Relaxed structures: Fm-3m Li3Sb(110) on P-4m2 Si3Ge(112) [diamond structure (110)]

3 cells of Li3Sb(110) on 2 of Si3Ge(112), with [1-1-2] along [11-1]; the film is strained by −3.0% and −3.2% in the plane and +0.4% along its normal. The learned potential PET-MAD placed the film on the substrate, for up to three pairs of terminations. DFT then relaxed up to 6 Å on each side of the interface, with the rest of the substrate held and the rest of the film rigid, and the same atoms of each slab alone.

The interface (24 Ge, 8 H, 90 Li, 30 Sb and 72 Si atoms), relaxed in r2SCAN+rVV10:
224
Lattice="0 7.7543 0 -10.9406 0 0 0 0 60.48" pbc="T T F"
H -7.36 1.839 7.486
H -1.89 1.839 7.486
H -10.412 3.796 7.471
H -4.942 3.796 7.471
H -7.316 5.804 7.455
H -1.846 5.804 7.455
H -10.456 7.722 7.498
H -4.986 7.722 7.498
Si -8.218 1.865 8.712
Si -2.747 1.865 8.712
Si -9.533 3.798 8.679
Si -4.063 3.798 8.679
Ge -8.224 5.775 8.696
Ge -2.754 5.775 8.696
Si -9.588 7.719 8.714
Si -4.117 7.719 8.714
Si -6.826 1.853 10.599
Si -1.355 1.853 10.599
Ge -10.935 3.818 10.607
Ge -5.465 3.818 10.607
Si -6.844 5.774 10.634
Si -1.374 5.774 10.634
Si -5.474 7.686 10.627
Si -0.004 7.686 10.627
Si -9.567 7.663 12.531
Si -4.096 7.663 12.531
Ge -8.206 1.874 12.55
Ge -2.736 1.874 12.55
Si -9.575 3.836 12.574
Si -4.104 3.836 12.574
Si -8.204 5.747 12.555
Si -2.733 5.747 12.555
Si -6.838 1.885 14.507
Si -1.368 1.885 14.507
Si -5.47 3.805 14.487
Si 0 3.805 14.487
Si -6.838 5.724 14.468
Si -1.368 5.724 14.468
Ge -5.47 7.682 14.487
Ge 0 7.682 14.487
Si -8.205 1.875 16.426
Si -2.735 1.875 16.426
Si -9.573 3.794 16.407
Si -4.103 3.794 16.407
Ge -8.205 5.752 16.426
Ge -2.735 5.752 16.426
Si -9.573 7.71 16.445
Si -4.103 7.71 16.445
Si -6.838 1.865 18.345
Si -1.368 1.865 18.345
Ge -5.47 3.823 18.365
Ge 0 3.823 18.365
Si -6.838 5.781 18.384
Si -1.368 5.781 18.384
Si -5.47 7.7 18.365
Si 0 7.7 18.365
Ge -8.205 1.893 20.303
Ge -2.735 1.893 20.303
Si -9.573 3.851 20.322
Si -4.103 3.851 20.322
Si -8.205 5.77 20.303
Si -2.735 5.77 20.303
Si -9.573 7.69 20.284
Si -4.103 7.69 20.284
Si -5.47 3.841 22.242
Si 0 3.841 22.242
Si -6.838 5.76 22.222
Si -1.368 5.76 22.222
Ge -5.47 7.718 22.242
Ge 0 7.718 22.242
Si -6.838 1.922 22.261
Si -1.368 1.922 22.261
Si -8.205 1.911 24.18
Si -2.735 1.911 24.18
Si -9.573 3.831 24.161
Si -4.103 3.831 24.161
Ge -8.205 5.789 24.18
Ge -2.735 5.789 24.18
Si -9.573 7.746 24.2
Si -4.103 7.746 24.2
Si -6.806 1.867 26.083
Si -1.424 1.919 26.146
Ge -0.028 3.858 26.103
Si -6.756 5.78 26.088
Si -5.423 7.716 26.142
Si -0.077 7.741 26.068
Ge -5.412 3.808 26.162
Si -1.409 5.804 26.157
Si -8.218 5.784 27.897
Si -9.529 7.681 27.856
Ge -8.204 1.902 27.987
Si -9.557 3.854 28.002
Si -2.706 5.786 28.142
Si -4.135 7.686 28.136
Ge -2.735 1.872 28.2
Si -4.112 3.894 28.21
Ge -10.811 7.422 29.816
Si -6.996 6.034 29.863
Si -1.06 1.807 29.99
Si -10.687 3.76 30.035
Si -5.763 3.963 29.967
Ge -5.477 0.141 30.132
Si -7.068 2 30.064
Si -1.351 5.527 30.086
Li -3.4 6.683 31.32
Li -9.689 1.724 31.591
Li -7.912 3.962 31.759
Sb -8.838 6.7 31.854
Li -4.379 1.453 32.209
Li -2.355 4.214 32.207
Li -0.796 6.738 32.323
Li -5.969 6.668 32.365
Li -7.181 1.37 32.521
Sb -1.684 1.529 32.478
Sb -5.052 4.142 32.453
Li -10.499 4.265 32.523
Sb -8.833 2.822 34.463
Li -3.36 2.83 34.474
Li -4.139 5.529 34.543
Li -2.582 0.13 34.55
Li -7.984 0.199 34.631
Li -10.783 0.4 34.565
Li -6.108 2.773 34.611
Li -0.619 2.886 34.623
Li -6.873 5.261 34.599
Li -9.67 5.449 34.622
Sb -1.434 5.426 34.645
Sb -5.285 0.235 34.653
Li -9.74 1.534 36.893
Li -7.005 1.534 36.893
Li -4.27 1.534 36.893
Sb -1.535 1.534 36.893
Li -10.652 4.119 36.893
Li -7.917 4.119 36.893
Sb -5.182 4.119 36.893
Li -2.446 4.119 36.893
Sb -8.829 6.703 36.893
Li -6.093 6.703 36.893
Li -3.358 6.703 36.893
Li -0.623 6.703 36.893
Li -10.652 0.241 39.208
Li -7.917 0.241 39.208
Sb -5.182 0.241 39.208
Li -2.446 0.241 39.208
Sb -8.829 2.826 39.208
Li -6.093 2.826 39.208
Li -3.358 2.826 39.208
Li -0.623 2.826 39.208
Li -9.74 5.411 39.208
Li -7.005 5.411 39.208
Li -4.27 5.411 39.208
Sb -1.535 5.411 39.208
Li -9.74 1.534 41.523
Li -7.005 1.534 41.523
Li -4.27 1.534 41.523
Sb -1.535 1.534 41.523
Li -10.652 4.119 41.523
Li -7.917 4.119 41.523
Sb -5.182 4.119 41.523
Li -2.446 4.119 41.523
Sb -8.829 6.703 41.523
Li -6.093 6.703 41.523
Li -3.358 6.703 41.523
Li -0.623 6.703 41.523
Li -10.652 0.241 43.838
Li -7.917 0.241 43.838
Sb -5.182 0.241 43.838
Li -2.446 0.241 43.838
Sb -8.829 2.826 43.838
Li -6.093 2.826 43.838
Li -3.358 2.826 43.838
Li -0.623 2.826 43.838
Li -9.74 5.411 43.838
Li -7.005 5.411 43.838
Li -4.27 5.411 43.838
Sb -1.535 5.411 43.838
Li -9.74 1.534 46.153
Li -7.005 1.534 46.153
Li -4.27 1.534 46.153
Sb -1.535 1.534 46.153
Li -10.652 4.119 46.153
Li -7.917 4.119 46.153
Sb -5.182 4.119 46.153
Li -2.446 4.119 46.153
Sb -8.829 6.703 46.153
Li -6.093 6.703 46.153
Li -3.358 6.703 46.153
Li -0.623 6.703 46.153
Li -10.652 0.241 48.469
Li -7.917 0.241 48.469
Sb -5.182 0.241 48.469
Li -2.446 0.241 48.469
Sb -8.829 2.826 48.469
Li -6.093 2.826 48.469
Li -3.358 2.826 48.469
Li -0.623 2.826 48.469
Li -9.74 5.411 48.469
Li -7.005 5.411 48.469
Li -4.27 5.411 48.469
Sb -1.535 5.411 48.469
Li -4.304 1.49 50.74
Li -9.709 1.58 50.74
Li -7.951 4.075 50.74
Li -2.415 4.165 50.74
Li -0.657 6.66 50.74
Li -6.062 6.75 50.74
Li -7.008 1.537 50.778
Sb -1.537 1.536 50.843
Li -10.655 4.122 50.778
Sb -5.184 4.12 50.843
Sb -8.831 6.705 50.843
Li -3.361 6.707 50.778
Li -10.654 0.239 52.779
Li -3.36 2.824 52.779
Li -7.007 5.409 52.779
Li -2.551 0.094 53.116
Sb -5.183 0.244 53.059
Li -7.813 0.393 53.104
Li -6.198 2.678 53.116
Sb -8.829 2.829 53.059
Li -0.519 2.978 53.104
Li -9.845 5.263 53.116
Sb -1.536 5.414 53.059
Li -4.166 5.562 53.104

The strained slab of Fm-3m Li3Sb(110) alone (90 Li and 30 Sb atoms), relaxed in r2SCAN+rVV10:
120
Lattice="0 7.7543 0 -10.9406 0 0 0 0 34.56" pbc="T T F"
Li -9.831 1.362 6.833
Li -4.149 1.663 6.845
Li -2.532 3.95 6.822
Li -7.793 4.247 6.842
Li -6.181 6.535 6.829
Sb -1.518 1.51 6.926
Sb -5.162 4.102 6.925
Sb -8.812 6.683 6.925
Li -0.506 6.826 6.863
Li -6.994 1.502 7.226
Li -10.624 4.1 7.232
Li -3.341 6.682 7.228
Sb -5.166 0.222 9.135
Sb -8.813 2.805 9.133
Sb -1.519 5.389 9.139
Li -10.633 0.23 9.175
Li -3.336 2.812 9.171
Li -0.641 2.756 9.247
Li -6.043 2.854 9.246
Li -6.988 5.395 9.161
Li -7.935 0.172 9.251
Li -2.396 0.27 9.251
Li -4.287 5.343 9.25
Li -9.692 5.439 9.252
Li -9.723 1.512 11.515
Li -6.987 1.512 11.515
Li -4.252 1.512 11.515
Sb -1.517 1.512 11.515
Li -10.634 4.097 11.515
Li -7.899 4.097 11.515
Sb -5.164 4.097 11.515
Li -2.429 4.097 11.515
Sb -8.811 6.682 11.515
Li -6.076 6.682 11.515
Li -3.341 6.682 11.515
Li -0.605 6.682 11.515
Li -10.634 0.22 13.83
Li -7.899 0.22 13.83
Sb -5.164 0.22 13.83
Li -2.429 0.22 13.83
Sb -8.811 2.805 13.83
Li -6.076 2.805 13.83
Li -3.341 2.805 13.83
Li -0.605 2.805 13.83
Li -9.723 5.389 13.83
Li -6.987 5.389 13.83
Li -4.252 5.389 13.83
Sb -1.517 5.389 13.83
Li -9.723 1.512 16.145
Li -6.987 1.512 16.145
Li -4.252 1.512 16.145
Sb -1.517 1.512 16.145
Li -10.634 4.097 16.145
Li -7.899 4.097 16.145
Sb -5.164 4.097 16.145
Li -2.429 4.097 16.145
Sb -8.811 6.682 16.145
Li -6.076 6.682 16.145
Li -3.341 6.682 16.145
Li -0.605 6.682 16.145
Li -10.634 0.22 18.46
Li -7.899 0.22 18.46
Sb -5.164 0.22 18.46
Li -2.429 0.22 18.46
Sb -8.811 2.805 18.46
Li -6.076 2.805 18.46
Li -3.341 2.805 18.46
Li -0.605 2.805 18.46
Li -9.723 5.389 18.46
Li -6.987 5.389 18.46
Li -4.252 5.389 18.46
Sb -1.517 5.389 18.46
Li -9.723 1.512 20.776
Li -6.987 1.512 20.776
Li -4.252 1.512 20.776
Sb -1.517 1.512 20.776
Li -10.634 4.097 20.776
Li -7.899 4.097 20.776
Sb -5.164 4.097 20.776
Li -2.429 4.097 20.776
Sb -8.811 6.682 20.776
Li -6.076 6.682 20.776
Li -3.341 6.682 20.776
Li -0.605 6.682 20.776
Li -10.634 0.22 23.091
Li -7.899 0.22 23.091
Sb -5.164 0.22 23.091
Li -2.429 0.22 23.091
Sb -8.811 2.805 23.091
Li -6.076 2.805 23.091
Li -3.341 2.805 23.091
Li -0.605 2.805 23.091
Li -9.723 5.389 23.091
Li -6.987 5.389 23.091
Li -4.252 5.389 23.091
Sb -1.517 5.389 23.091
Li -6.99 1.516 25.4
Li -4.287 1.469 25.362
Li -9.691 1.559 25.362
Li -10.637 4.1 25.4
Li -7.933 4.054 25.362
Li -2.398 4.144 25.362
Li -0.64 6.638 25.362
Li -6.045 6.729 25.362
Li -3.344 6.685 25.4
Sb -1.519 1.514 25.465
Sb -5.166 4.099 25.465
Sb -8.813 6.684 25.465
Li -10.636 0.218 27.402
Li -3.342 2.802 27.402
Li -6.989 5.387 27.402
Li -2.534 0.072 27.738
Sb -5.165 0.223 27.681
Li -7.795 0.372 27.726
Li -6.181 2.657 27.738
Sb -8.812 2.807 27.681
Li -0.501 2.956 27.726
Li -9.827 5.242 27.738
Sb -1.518 5.392 27.681
Li -4.148 5.541 27.726
